Relaxed structures from a DFT study of Br on Ru's site in Ru (P63/mmc)

They can include metastable forms and reference structures, such as a clean host or a free molecule. Learned potentials proposed many of the starting structures, and made any amorphous part.

A periodic cell (BrRu215), relaxed in r2SCAN:
216
Lattice="12.1703 -7.0265 0 0 -14.0531 0 0 0 -17.0541" pbc="T T T"
Ru 8.108 -17.173 -15.99
Ru 10.777 -17.115 -15.996
Ru 4.057 -14.834 -15.99
Ru 6.764 -14.833 -15.988
Ru 9.474 -14.842 -15.988
Ru 2.778 -12.487 -15.996
Ru 5.398 -12.495 -15.988
Ru 8.114 -12.492 -15.989
Ru 10.816 -12.49 -15.988
Ru 6.761 -10.152 -15.988
Ru 1.393 -10.088 -15.996
Ru 4.062 -10.146 -15.99
Ru 9.469 -10.139 -15.988
Ru 10.785 -7.873 -15.996
Ru 0 -7.806 -15.99
Ru 2.697 -7.815 -15.988
Ru 5.407 -7.807 -15.988
Ru 8.113 -7.808 -15.99
Ru 1.354 -5.463 -15.988
Ru 4.057 -5.465 -15.989
Ru 6.772 -5.468 -15.988
Ru 9.392 -5.461 -15.996
Ru 0 -3.129 -15.99
Ru 2.702 -3.112 -15.988
Ru 5.41 -3.125 -15.988
Ru 1.385 -0.847 -15.996
Br 0 -12.492 -15.785
Ru 9.468 -17.958 -13.857
Ru 5.411 -15.616 -13.856
Ru 8.112 -15.614 -13.852
Ru 6.767 -13.273 -13.857
Ru 9.463 -13.267 -13.857
Ru 2.702 -10.932 -13.857
Ru 5.41 -10.929 -13.852
Ru 8.111 -10.935 -13.857
Ru 10.818 -10.932 -13.852
Ru 4.058 -8.587 -13.852
Ru 6.759 -8.589 -13.856
Ru 0 -6.244 -13.856
Ru 2.707 -6.241 -13.857
Ru 5.403 -6.246 -13.857
Ru 1.352 -3.905 -13.852
Ru 4.06 -3.908 -13.857
Ru 6.76 -3.903 -13.852
Ru 0 -1.558 -13.857
Ru 10.815 -15.607 -13.845
Ru 1.4 -13.3 -13.803
Ru 4.065 -13.273 -13.845
Ru 0 -10.875 -13.803
Ru 1.355 -8.58 -13.845
Ru 9.461 -8.594 -13.845
Ru 10.77 -6.273 -13.803
Ru 8.105 -6.247 -13.845
Ru 2.709 -1.568 -13.845
Ru 8.114 -17.176 -11.723
Ru 10.81 -17.17 -11.71
Ru 4.06 -14.836 -11.72
Ru 6.76 -14.834 -11.724
Ru 9.463 -14.83 -11.721
Ru 0 -12.492 -11.72
Ru 2.713 -12.487 -11.71
Ru 5.414 -12.492 -11.721
Ru 8.114 -12.492 -11.725
Ru 10.819 -12.492 -11.724
Ru 9.464 -10.154 -11.721
Ru 1.36 -10.144 -11.71
Ru 4.057 -10.149 -11.723
Ru 6.762 -10.149 -11.724
Ru 0 -7.804 -11.72
Ru 2.707 -7.803 -11.721
Ru 5.41 -7.807 -11.724
Ru 8.11 -7.809 -11.72
Ru 10.817 -7.817 -11.71
Ru 1.352 -5.466 -11.724
Ru 4.057 -5.465 -11.725
Ru 6.757 -5.465 -11.721
Ru 9.457 -5.461 -11.71
Ru 0 -3.123 -11.723
Ru 2.707 -3.127 -11.721
Ru 5.409 -3.122 -11.724
Ru 1.353 -0.791 -11.71
Ru 9.464 -17.956 -9.591
Ru 5.41 -15.615 -9.591
Ru 8.112 -15.615 -9.593
Ru 10.816 -15.612 -9.589
Ru 1.354 -13.273 -9.59
Ru 4.06 -13.272 -9.589
Ru 6.763 -13.273 -9.592
Ru 9.466 -13.271 -9.592
Ru 0 -10.928 -9.59
Ru 2.706 -10.929 -9.591
Ru 5.409 -10.929 -9.593
Ru 8.112 -10.931 -9.592
Ru 10.819 -10.931 -9.593
Ru 1.354 -8.585 -9.589
Ru 4.058 -8.588 -9.593
Ru 6.76 -8.588 -9.591
Ru 9.464 -8.591 -9.589
Ru 0 -6.245 -9.591
Ru 2.705 -6.244 -9.592
Ru 5.408 -6.246 -9.592
Ru 8.11 -6.245 -9.589
Ru 10.816 -6.247 -9.59
Ru 1.351 -3.905 -9.593
Ru 4.058 -3.905 -9.592
Ru 6.761 -3.902 -9.593
Ru 0 -1.563 -9.591
Ru 2.706 -1.565 -9.589
Ru 8.115 -17.177 -7.46
Ru 10.817 -17.175 -7.463
Ru 4.058 -14.835 -7.461
Ru 6.762 -14.835 -7.461
Ru 9.466 -14.833 -7.461
Ru 0 -12.492 -7.457
Ru 2.706 -12.492 -7.463
Ru 5.409 -12.492 -7.461
Ru 8.114 -12.492 -7.461
Ru 10.819 -12.491 -7.461
Ru 4.056 -10.15 -7.46
Ru 1.353 -10.149 -7.463
Ru 6.76 -10.149 -7.461
Ru 9.466 -10.15 -7.461
Ru 0 -7.806 -7.461
Ru 2.705 -7.807 -7.461
Ru 5.409 -7.808 -7.461
Ru 8.112 -7.808 -7.461
Ru 10.818 -7.808 -7.463
Ru 1.352 -5.464 -7.461
Ru 4.057 -5.465 -7.461
Ru 6.761 -5.465 -7.461
Ru 9.465 -5.465 -7.463
Ru 0 -3.122 -7.46
Ru 2.705 -3.123 -7.461
Ru 5.41 -3.123 -7.461
Ru 1.353 -0.782 -7.463
Ru 9.466 -17.957 -5.324
Ru 5.41 -15.615 -5.331
Ru 8.113 -15.615 -5.33
Ru 10.816 -15.612 -5.334
Ru 1.353 -13.273 -5.333
Ru 4.06 -13.272 -5.334
Ru 6.762 -13.273 -5.331
Ru 9.466 -13.271 -5.331
Ru 0 -10.93 -5.333
Ru 2.705 -10.93 -5.324
Ru 5.409 -10.93 -5.33
Ru 8.112 -10.931 -5.331
Ru 10.818 -10.931 -5.33
Ru 1.354 -8.585 -5.334
Ru 4.057 -8.588 -5.33
Ru 6.76 -8.588 -5.331
Ru 9.464 -8.591 -5.334
Ru 0 -6.245 -5.331
Ru 2.704 -6.245 -5.331
Ru 5.408 -6.247 -5.331
Ru 8.11 -6.246 -5.334
Ru 10.818 -6.246 -5.333
Ru 1.352 -3.904 -5.33
Ru 4.058 -3.904 -5.331
Ru 6.761 -3.903 -5.33
Ru 0 -1.561 -5.324
Ru 2.706 -1.564 -5.334
Ru 8.114 -17.176 -3.199
Ru 10.814 -17.171 -3.21
Ru 4.059 -14.835 -3.202
Ru 6.761 -14.834 -3.199
Ru 9.464 -14.83 -3.201
Ru 0 -12.492 -3.188
Ru 2.71 -12.491 -3.21
Ru 5.413 -12.492 -3.201
Ru 8.114 -12.492 -3.198
Ru 10.818 -12.492 -3.199
Ru 9.464 -10.153 -3.201
Ru 1.356 -10.145 -3.21
Ru 4.056 -10.15 -3.199
Ru 6.762 -10.149 -3.199
Ru 0 -7.805 -3.202
Ru 2.707 -7.804 -3.201
Ru 5.41 -7.807 -3.199
Ru 8.112 -7.808 -3.202
Ru 10.816 -7.813 -3.21
Ru 1.352 -5.466 -3.199
Ru 4.057 -5.465 -3.198
Ru 6.757 -5.465 -3.201
Ru 9.46 -5.464 -3.21
Ru 0 -3.122 -3.199
Ru 2.707 -3.127 -3.201
Ru 5.409 -3.122 -3.199
Ru 1.354 -0.786 -3.21
Ru 9.476 -17.963 -1.067
Ru 5.411 -15.616 -1.066
Ru 8.112 -15.614 -1.072
Ru 10.815 -15.605 -1.078
Ru 1.373 -13.284 -1.122
Ru 4.066 -13.274 -1.078
Ru 6.765 -13.273 -1.066
Ru 9.464 -13.269 -1.066
Ru 0 -10.906 -1.122
Ru 2.694 -10.936 -1.067
Ru 5.41 -10.929 -1.072
Ru 8.111 -10.934 -1.066
Ru 10.819 -10.931 -1.072
Ru 1.356 -8.579 -1.078
Ru 4.058 -8.588 -1.072
Ru 6.759 -8.589 -1.066
Ru 9.46 -8.595 -1.078
Ru 10.797 -6.258 -1.122
Ru 0 -6.243 -1.066
Ru 2.706 -6.242 -1.066
Ru 5.405 -6.246 -1.066
Ru 8.104 -6.247 -1.078
Ru 1.352 -3.905 -1.072
Ru 4.059 -3.907 -1.066
Ru 6.761 -3.903 -1.072
Ru 2.711 -1.569 -1.078
Ru 0 -1.55 -1.067
